Relaxed surfaces of HfZn3 (P63/mmc)

Miller indices refer to the conventional cell with roughly a = 5.8 Å, c = 4.3 Å. A slab's termination, or an adsorbate's site, needn't be the most stable one. Unless it was free, the lattice is the bulk crystal's, which may come from another functional.

A (10-10) slab (6 Hf and 18 Zn atoms), relaxed in r2SCAN:
24
Lattice="4.3212 0 0 0 5.7829 0 0 0 28.4419" pbc="T T F"
Zn 3.241 1.513 7.444
Zn 3.241 4.27 7.444
Zn 1.08 0 7.856
Hf 1.08 2.891 8.475
Hf 3.241 0 9.803
Zn 3.241 2.891 10.188
Zn 1.08 1.416 10.92
Zn 1.08 4.367 10.92
Zn 3.241 1.446 12.447
Zn 3.241 4.336 12.447
Zn 1.08 2.891 13.191
Hf 1.08 0 13.489
Hf 3.241 2.891 14.953
Zn 3.241 0 15.25
Zn 1.08 1.445 15.995
Zn 1.08 4.338 15.995
Zn 3.241 1.476 17.522
Zn 3.241 4.307 17.522
Zn 1.08 0 18.254
Hf 1.08 2.891 18.639
Hf 3.241 0 19.967
Zn 3.241 2.891 20.586
Zn 1.08 1.379 20.998
Zn 1.08 4.404 20.998

A (11-20) slab (8 Hf and 24 Zn atoms), relaxed in r2SCAN with the first 12 atoms held:
32
Lattice="4.3212 0 0 0 10.0162 0 0 0 26.7163" pbc="T T F"
Hf 1.08 1.669 11.912
Zn 3.241 3.426 11.912
Zn 1.08 6.591 11.912
Hf 3.241 8.347 11.912
Zn 1.08 4.217 13.283
Zn 3.241 5.799 13.283
Zn 3.241 0.791 13.433
Zn 1.08 9.225 13.433
Zn 1.08 1.582 14.804
Hf 3.241 3.339 14.804
Hf 1.08 6.677 14.804
Zn 3.241 8.434 14.804
Zn 1.08 4.259 7.649
Zn 3.241 5.757 7.649
Zn 1.08 1.717 8.991
Zn 3.241 8.299 8.991
Hf 3.241 3.413 9.098
Hf 1.08 6.603 9.098
Zn 3.241 0.749 10.14
Zn 1.08 9.267 10.14
Zn 1.08 4.2 10.629
Zn 3.241 5.816 10.629
Zn 3.241 0.808 16.087
Zn 1.08 9.208 16.087
Zn 1.08 4.259 16.576
Zn 3.241 5.757 16.576
Hf 1.08 1.595 17.619
Hf 3.241 8.421 17.619
Zn 3.241 3.291 17.726
Zn 1.08 6.725 17.726
Zn 3.241 0.749 19.067
Zn 1.08 9.267 19.067

A (21-30) slab (12 Hf and 36 Zn atoms), relaxed in r2SCAN with the first 20 atoms held:
48
Lattice="4.3212 0 0 0 15.3001 0 0 0 27.7507" pbc="T T F"
Zn 1.08 4.946 11.585
Zn 1.08 12.483 11.683
Zn 3.241 9.375 12.281
Zn 3.241 1.611 12.38
Hf 1.08 7.65 12.613
Zn 1.08 0.057 12.679
Hf 3.241 4.371 13.244
Zn 3.241 11.965 13.179
Zn 1.08 10.411 13.478
Zn 1.08 2.647 13.576
Zn 3.241 14.839 14.174
Zn 3.241 7.075 14.273
Hf 1.08 13.114 14.506
Zn 1.08 5.521 14.572
Zn 3.241 2.129 15.072
Hf 3.241 9.836 15.137
Zn 1.08 0.575 15.371
Zn 1.08 8.111 15.469
Zn 3.241 5.003 16.067
Zn 3.241 12.539 16.166
Zn 3.241 10.88 7.681
Zn 1.08 9.432 7.952
Zn 3.241 13.647 8.442
Hf 1.08 12.035 8.928
Zn 1.08 14.932 9.299
Zn 3.241 1.165 9.373
Hf 3.241 8.827 9.525
Zn 1.08 7.15 9.775
Zn 3.241 3.803 10.45
Zn 3.241 11.492 10.56
Hf 1.08 2.116 10.765
Zn 1.08 9.912 10.865
Zn 3.241 6.41 11.079
Hf 3.241 14.294 11.206
Hf 1.08 3.192 16.545
Zn 1.08 11.076 16.671
Zn 3.241 7.573 16.885
Hf 3.241 0.07 16.985
Zn 1.08 5.993 17.19
Zn 1.08 13.683 17.301
Zn 3.241 10.336 17.976
Hf 1.08 8.658 18.225
Zn 1.08 1.02 18.377
Zn 3.241 2.554 18.452
Hf 3.241 5.451 18.823
Zn 1.08 3.839 19.309
Zn 3.241 8.054 19.799
Zn 1.08 6.606 20.07

A (0001) slab (6 Hf and 18 Zn atoms), relaxed in r2SCAN:
24
Lattice="5.7829 0 0 -2.8914 5.0081 0 0 0 25.8031" pbc="T T F"
Zn 0 1.517 7.425
Zn -1.578 4.25 7.425
Zn 1.578 4.25 7.425
Hf 2.891 1.669 7.702
Hf 0 3.339 9.524
Zn 1.321 0.763 9.711
Zn 4.461 0.763 9.711
Zn 2.891 3.482 9.711
Zn 0 1.605 11.826
Hf 2.891 1.669 11.8
Zn -1.501 4.206 11.826
Zn 1.501 4.206 11.826
Zn 1.39 0.803 13.977
Zn 4.393 0.803 13.977
Hf 0 3.339 14.003
Zn 2.891 3.403 13.977
Zn 0 1.526 16.092
Zn -1.57 4.245 16.092
Zn 1.57 4.245 16.092
Hf 2.891 1.669 16.279
Hf 0 3.339 18.101
Zn 1.314 0.759 18.378
Zn 4.469 0.759 18.378
Zn 2.891 3.491 18.378
